Relaxed point defects in MgCdZn2Te4 (I-42m)

Each is one defect in a periodic cell, named by the atoms that it adds and removes. Nearby atoms may have rearranged, and its site needn't be the most stable one. Unless it was free, the lattice is the bulk crystal's, which may come from another functional.

Sb in place of one Te atom (Cd6Mg6SbTe23Zn12, charge +1), loosely relaxed in r2SCAN:
48
Lattice="3.1431 -9.4292 -6.3707 3.1431 9.4292 -6.3707 9.4292 -3.1431 6.3707" pbc="T T T"
Zn 6.269 -3.244 -9.603
Zn 9.22 0.034 -9.299
Te 5.025 1.351 -8.417
Te 4.6 -4.726 -8.114
Te 7.881 -1.857 -7.976
Cd 6.589 -5.969 -6.692
Mg 3.328 3.104 -6.543
Cd 6.363 -0.146 -6.358
Mg 9.5 -3.313 -6.278
Mg 15.576 -3.097 -6.28
Cd 6.21 6.459 -6.256
Te 14.119 -4.894 -4.752
Te 4.665 -1.572 -4.656
Te 11.036 -1.648 -4.686
Te 7.917 1.554 -4.729
Te 4.73 4.625 -4.713
Te 7.826 -4.758 -4.55
Sb 4.101 -7.991 -4.031
Zn 3.392 -5.645 -3.33
Zn 12.581 -3.309 -3.295
Zn 9.487 -0.011 -3.253
Zn 6.309 -3.011 -3.154
Zn 3.086 0.032 -3.213
Zn 6.346 3.087 -3.237
Zn 9.333 6.368 -3.159
Zn 9.429 -6.394 -3.144
Te 11.122 1.494 -1.791
Te 11.004 -10.993 -1.716
Te 10.99 -4.739 -1.738
Te 7.879 -1.469 -1.709
Te 4.762 1.504 -1.74
Te 7.868 4.651 -1.718
Te 7.818 -7.836 -1.618
Te 1.506 -1.414 -1.636
Te 4.8 -4.465 -1.533
Cd 9.424 2.954 -0.094
Cd 9.465 -9.414 0.035
Mg 6.307 -6.22 0.025
Mg 12.561 -6.228 -0.03
Cd 9.419 -3.128 -0.025
Mg 6.23 -0.055 0.044
Te 11.107 -1.524 1.573
Te 10.935 -7.64 1.699
Te 7.786 -4.609 1.728
Te 7.813 1.498 1.687
Te 4.593 -1.399 1.844
Zn 9.427 -0.077 3.09
Zn 9.379 -6.105 3.23

Sb in place of one Te atom (Cd6Mg6SbTe23Zn12, charge +3), loosely relaxed in r2SCAN:
48
Lattice="3.1431 -9.4292 -6.3707 3.1431 9.4292 -6.3707 9.4292 -3.1431 6.3707" pbc="T T T"
Zn 6.254 -3.287 -9.482
Zn 5.714 3.598 -9.185
Zn 9.378 -0.335 -9.119
Te 4.663 1.542 -8.082
Te 4.717 -4.825 -7.949
Te 7.735 -1.788 -7.871
Cd 6.543 -6.398 -6.472
Mg 3.176 -3.12 -6.387
Cd 6.271 0.049 -6.287
Cd 12.419 -0.006 -6.343
Cd 6.363 6.246 -6.293
Mg 9.405 -3.257 -6.232
Sb 5.707 -8.883 -5.254
Te 4.622 -1.538 -4.653
Te 7.971 1.615 -4.738
Te 4.692 4.741 -4.704
Te 7.795 -4.769 -4.588
Te 10.935 -1.609 -4.63
Te 14.125 -4.75 -4.507
Zn 11.954 2.887 -3.576
Zn 6.477 3.295 -3.38
Zn 6.237 -3.071 -3.255
Zn 9.407 -6.323 -3.195
Zn 12.457 -3.162 -3.156
Zn 9.367 -0.029 -3.182
Zn 3.338 0.281 -3.235
Zn 9.523 6.29 -2.966
Te 5.055 1.702 -1.896
Te 7.734 -7.871 -1.757
Te 4.641 -4.673 -1.802
Te 10.998 -10.864 -1.691
Te 10.984 -4.804 -1.692
Te 7.842 -1.619 -1.738
Te 10.914 1.548 -1.659
Te 7.85 4.81 -1.69
Te 1.901 -0.976 -1.255
Mg 12.046 5.998 -0.199
Mg 6.199 -6.243 -0.13
Mg 6.464 0.119 -0.141
Cd 9.516 -3.114 -0.037
Mg 12.58 0.008 -0.02
Cd 9.38 3.196 0.06
Te 10.843 -7.685 1.65
Te 7.68 -4.559 1.592
Te 4.785 -1.349 1.618
Te 11.031 -1.514 1.695
Te 7.858 1.566 1.739
Zn 9.503 0.058 3.152

Sb in place of one Te atom (Cd6Mg6SbTe23Zn12, charge +2, atomic moments summing to 0.5 μB), relaxed in r2SCAN:
48
Lattice="3.1431 -9.4292 -6.3707 3.1431 9.4292 -6.3707 9.4292 -3.1431 6.3707" pbc="T T T"
Zn 6.322 -3.172 -9.516
Zn 9.497 -0.268 -9.543
Zn 5.792 3.526 -9.19
Te 4.685 -4.652 -8.052
Te 4.66 1.518 -8.074
Te 7.868 -1.643 -8.028
Cd 6.342 -6.248 -6.5
Mg 15.254 -3.274 -6.435
Mg 3.156 -3.059 -6.378
Cd 12.404 -0.027 -6.43
Mg 9.398 -3.207 -6.334
Cd 6.32 0.003 -6.331
Mg 3.154 3.102 -6.345
Cd 6.405 6.25 -6.211
Sb 5.225 -8.515 -5.282
Te 10.927 -1.608 -4.66
Te 7.925 1.605 -4.694
Te 4.692 4.702 -4.677
Te 14.087 -4.764 -4.554
Te 7.806 -4.727 -4.648
Te 4.642 -1.519 -4.626
Zn 12.081 2.757 -3.56
Zn 6.438 3.268 -3.273
Zn 9.377 -6.316 -3.197
Zn 12.456 -3.166 -3.185
Zn 6.263 -3.091 -3.244
Zn 9.36 -0.052 -3.18
Zn 3.327 0.268 -3.154
Zn 9.54 6.265 -3.07
Te 7.721 -7.861 -1.796
Te 4.661 -4.688 -1.769
Te 11.023 -10.898 -1.708
Te 10.959 -4.769 -1.704
Te 7.817 -1.602 -1.701
Te 4.981 1.716 -1.745
Te 7.897 4.786 -1.677
Te 10.946 1.478 -1.647
Te 1.959 -0.955 -1.12
Mg 6.226 -6.276 -0.085
Cd 9.478 -3.126 -0.003
Mg 6.338 0.013 -0.024
Cd 9.361 3.128 0.033
Te 10.929 -7.803 1.609
Te 7.797 -4.704 1.648
Te 11.019 -1.539 1.743
Te 7.817 1.543 1.733
Te 4.949 -1.631 1.751
Zn 9.48 0.076 3.17

Sb in place of one Te atom (Cd16Mg16SbTe63Zn32, charge -1), relaxed in r2SCAN:
128
Lattice="12.5723 12.5723 0 -12.5723 12.5723 0 0 12.5723 12.7413" pbc="T T T"
Mg 0.003 0.01 0.002
Cd -3.111 3.143 0.006
Mg 6.283 6.286 0.002
Cd 3.139 9.41 -0.001
Cd -9.422 9.452 0.005
Mg 6.294 12.578 0
Cd 3.146 15.714 0.002
Mg 0.003 18.868 -0.001
Cd -3.147 21.995 0.011
Cd -9.51 15.632 0.094
Te -1.547 4.742 1.721
Te -4.741 7.84 1.705
Te 1.552 7.827 1.709
Te -7.835 11.027 1.719
Te -1.551 11.025 1.705
Te 4.736 11.021 1.696
Sb -11.066 14.079 1.69
Te -4.747 14.127 1.709
Te 1.547 14.125 1.706
Te 7.842 14.126 1.703
Te -7.826 17.321 1.693
Te -1.552 17.309 1.694
Te 4.736 17.315 1.704
Te -4.742 20.406 1.71
Te 1.548 20.419 1.704
Te -1.568 23.586 1.702
Zn -9.493 12.655 3.123
Zn -12.494 15.648 3.127
Zn -3.137 6.284 3.165
Zn -6.296 9.439 3.168
Zn 0.006 9.423 3.184
Zn -3.15 12.58 3.187
Zn 3.147 12.568 3.181
Zn -6.304 15.733 3.191
Zn -0.007 15.721 3.186
Zn 6.298 15.718 3.182
Zn -9.413 18.841 3.192
Zn -3.141 18.858 3.183
Zn 3.141 18.873 3.185
Zn -6.288 22.002 3.19
Zn 0.002 22.025 3.191
Zn -3.126 25.154 3.197
Te -1.59 7.878 4.667
Te -4.693 10.98 4.663
Te 1.598 10.98 4.664
Te -7.863 14.169 4.673
Te -1.591 14.168 4.671
Te 4.698 14.166 4.664
Te -10.976 17.278 4.669
Te -4.682 17.271 4.667
Te 1.592 17.272 4.663
Te 7.886 17.269 4.663
Te -7.874 20.458 4.675
Te -1.593 20.453 4.663
Te 4.697 20.456 4.668
Te 1.609 23.542 4.668
Te -4.694 23.554 4.663
Te -1.601 26.751 4.677
Mg -9.423 15.72 6.35
Cd -0.002 25.133 6.339
Mg -3.142 9.43 6.361
Cd -6.292 12.578 6.364
Cd 0.005 12.568 6.376
Mg -3.142 15.722 6.377
Mg 3.144 15.718 6.37
Cd -12.559 18.847 6.364
Cd 6.286 18.85 6.364
Cd -6.282 18.853 6.37
Cd -0.008 18.859 6.373
Mg -9.425 22.003 6.378
Mg -3.141 22.006 6.368
Mg 3.134 22.005 6.371
Cd -6.284 25.136 6.373
Mg -3.141 28.281 6.372
Te -1.595 10.977 8.071
Te -4.698 14.17 8.073
Te 1.596 14.168 8.072
Te -7.879 17.268 8.077
Te -1.594 17.271 8.082
Te 4.694 17.267 8.072
Te -10.98 20.452 8.073
Te -4.691 20.456 8.073
Te 1.588 20.455 8.073
Te 7.879 20.454 8.068
Te -7.879 23.557 8.082
Te -1.593 23.554 8.076
Te 4.693 23.557 8.078
Te -4.695 26.738 8.073
Te 1.592 26.739 8.062
Te -1.594 29.845 8.079
Zn -3.144 12.577 9.548
Zn 0.009 28.289 9.548
Zn -6.285 15.724 9.556
Zn 0.014 15.725 9.568
Zn -9.425 18.86 9.551
Zn -3.145 18.865 9.562
Zn 3.132 18.852 9.553
Zn 9.429 18.863 9.561
Zn -12.565 22.004 9.554
Zn -6.28 22.006 9.556
Zn -0.008 22.001 9.555
Zn 6.289 22.007 9.553
Zn -3.147 25.139 9.55
Zn -9.421 25.157 9.578
Zn 3.139 25.155 9.555
Zn -6.293 28.277 9.559
Te -1.559 14.12 11.01
Te -4.731 17.308 11.043
Te 1.578 17.307 11.034
Te -7.837 20.415 11.033
Te -1.545 20.409 11.041
Te 4.739 20.411 11.026
Te -11.025 23.588 11.023
Te -4.737 23.601 11.042
Te 1.553 23.595 11.039
Te 7.84 23.596 11.036
Te -7.839 26.724 11.037
Te -1.547 26.698 11.029
Te 4.739 26.7 11.037
Te -4.734 29.882 11.036
Te 1.554 29.884 11.039
Te -1.55 32.987 11.034
Mg 0.007 18.831 12.738
Mg -6.285 18.865 12.736
Cd -3.147 21.995 12.74
Mg -0.002 25.145 12.738
Mg -6.314 25.151 12.738
Cd -3.153 28.273 12.739

Sb in place of one Te atom (Cd16Mg16SbTe63Zn32, atomic moments summing to 0.5 μB), relaxed in r2SCAN:
128
Lattice="12.5723 12.5723 0 -12.5723 12.5723 0 0 12.5723 12.7413" pbc="T T T"
Mg -6.287 6.297 0.005
Mg -0.009 6.265 0.011
Cd -9.404 9.436 0.017
Cd -3.141 9.416 0.005
Cd 3.134 9.413 0.006
Mg -6.286 12.562 0.005
Mg 0.001 12.57 0.004
Mg 6.28 12.579 0.007
Cd -3.138 15.704 0.001
Cd 3.144 15.712 0.006
Cd 9.419 15.737 0.019
Mg -6.317 18.828 0.023
Mg 0.009 18.863 0.006
Cd -3.113 22.025 0.027
Te -1.575 4.745 1.722
Te -4.738 7.844 1.712
Te 1.545 7.825 1.709
Te -7.827 11.022 1.721
Te -1.55 11.017 1.708
Te 4.73 11.015 1.701
Te -4.731 14.12 1.709
Te 1.55 14.126 1.711
Te 7.835 14.127 1.712
Te -7.902 17.234 1.694
Te -1.548 17.308 1.699
Te 4.733 17.315 1.708
Te -4.735 20.411 1.709
Te 1.56 20.418 1.706
Te -1.49 23.67 1.714
Sb -10.998 14.157 1.826
Zn -3.152 6.3 3.191
Zn -6.284 9.437 3.185
Zn 0.003 9.421 3.189
Zn 6.271 9.419 3.189
Zn -3.138 12.572 3.191
Zn 3.144 12.567 3.183
Zn -6.295 15.697 3.191
Zn -0.001 15.72 3.189
Zn 6.288 15.723 3.19
Zn 12.529 15.672 3.184
Zn -9.458 18.822 3.188
Zn -3.136 18.857 3.183
Zn 3.149 18.872 3.195
Zn 0.027 22.018 3.193
Zn -3.142 25.165 3.209
Zn 3.126 25.154 3.186
Te -1.594 7.882 4.679
Te -4.687 10.979 4.671
Te 1.595 10.976 4.664
Te -7.864 14.15 4.696
Te -1.588 14.166 4.671
Te 4.695 14.164 4.667
Te -11.007 17.252 4.681
Te -4.702 17.269 4.65
Te 1.596 17.272 4.663
Te 7.879 17.275 4.672
Te -7.89 20.421 4.656
Te -1.59 20.467 4.653
Te 4.701 20.463 4.674
Te -4.693 23.539 4.653
Te 1.61 23.537 4.699
Te -1.622 26.739 4.723
Mg -3.141 9.433 6.379
Cd 0.005 12.566 6.369
Mg -3.148 15.719 6.363
Mg 3.148 15.724 6.37
Mg 9.413 15.734 6.397
Cd -6.289 18.848 6.371
Cd 0.005 18.867 6.365
Cd 6.287 18.862 6.372
Mg -9.43 21.988 6.362
Mg -3.139 22.005 6.371
Mg 3.155 21.998 6.39
Cd -6.278 25.139 6.366
Cd 0.005 25.128 6.372
Cd 6.297 25.122 6.39
Mg 3.135 28.284 6.369
Cd -0.007 31.425 6.381
Te -1.587 10.988 8.084
Te -4.696 14.173 8.081
Te 1.596 14.166 8.072
Te -7.884 17.266 8.074
Te -1.603 17.285 8.061
Te 4.7 17.274 8.08
Te -4.696 20.449 8.069
Te -10.983 20.452 8.08
Te 1.595 20.452 8.081
Te 7.88 20.452 8.081
Te -7.869 23.537 8.06
Te -1.588 23.547 8.083
Te 4.703 23.549 8.104
Te -4.696 26.737 8.083
Te 1.59 26.732 8.078
Te -1.596 29.849 8.1
Zn 0.011 15.746 9.534
Zn -9.405 25.144 9.537
Zn 0.001 9.434 9.56
Zn 6.296 15.727 9.555
Zn -9.428 18.855 9.556
Zn -3.144 18.869 9.564
Zn 3.151 18.865 9.557
Zn -6.277 22.001 9.56
Zn -0.002 21.996 9.562
Zn 6.299 21.996 9.577
Zn -3.139 25.137 9.554
Zn 3.139 25.148 9.567
Zn 9.425 25.143 9.553
Zn 0.007 28.286 9.559
Zn 6.278 28.295 9.56
Zn -3.147 31.439 9.577
Te -1.562 14.167 11.009
Te -4.743 17.318 11.038
Te 1.552 17.321 11.029
Te -7.837 20.413 11.033
Te -1.544 20.404 11.045
Te 4.74 20.404 11.048
Te -10.993 23.597 11.026
Te -4.726 23.591 11.043
Te 1.55 23.589 11.043
Te -7.812 26.687 11.015
Te -1.547 26.691 11.034
Te 4.736 26.699 11.04
Te 1.554 29.882 11.043
Te 7.848 23.603 11.059
Te -4.738 29.883 11.054
Te -1.542 32.994 11.052
Mg 0.033 12.63 12.654
Cd 3.05 15.598 12.679
